Relaxed structures from a DFT study of a 4-layer stack of WSe2 in AbA CaC AcA CbC stacking; sites lettered from the bottom, anions in capitals

They can include metastable forms, forms that only their symmetry keeps from distorting, and reference structures, such as a clean host or a free molecule. Many lattices were held, and may come from another functional.

A free-standing sheet (8 Se and 4 W atoms), relaxed in r2SCAN+rVV10:
12
Lattice="2.8606 -1.6516 0 2.8606 1.6516 0 0 0 37" pbc="T T F"
Se 0 0 6.92
W 1.907 0 8.587
Se 0 0 10.255
Se 3.814 0 13.534
W 0 0 15.202
Se 3.814 0 16.87
Se 0 0 20.13
W 3.814 0 21.798
Se 0 0 23.466
Se 3.814 0 26.745
W 1.907 0 28.413
Se 3.814 0 30.08

A free-standing sheet (8 Se and 4 W atoms), relaxed in rev-vdW-DF2:
12
Lattice="2.857 -1.6495 0 2.857 1.6495 0 0 0 38" pbc="T T F"
Se 0 0 7.476
W 1.905 0 9.162
Se 0 0 10.85
Se 3.809 0 14.035
W 0 0 15.723
Se 3.809 0 17.412
Se 0 0 20.588
W 3.809 0 22.277
Se 0 0 23.965
Se 3.809 0 27.15
W 1.905 0 28.838
Se 3.809 0 30.524

A free-standing sheet (8 Se and 4 W atoms), relaxed in optB86b-vdW:
12
Lattice="2.855 -1.6483 0 2.855 1.6483 0 0 0 38" pbc="T T F"
Se 0 0 7.452
W 1.903 0 9.139
Se 0 0 10.827
Se 3.807 0 14.027
W 0 0 15.716
Se 3.807 0 17.405
Se 0 0 20.595
W 3.807 0 22.284
Se 0 0 23.973
Se 3.807 0 27.173
W 1.903 0 28.861
Se 3.807 0 30.548

A free-standing sheet (8 Se and 4 W atoms), relaxed in LDA:
12
Lattice="2.8167 -1.6262 0 2.8167 1.6262 0 0 0 37" pbc="T T F"
Se 0 0 7.19
W 1.878 0 8.861
Se 0 0 10.533
Se 3.756 0 13.617
W 0 0 15.29
Se 3.756 0 16.964
Se 0 0 20.036
W 3.756 0 21.71
Se 0 0 23.383
Se 3.756 0 26.467
W 1.878 0 28.139
Se 3.756 0 29.81
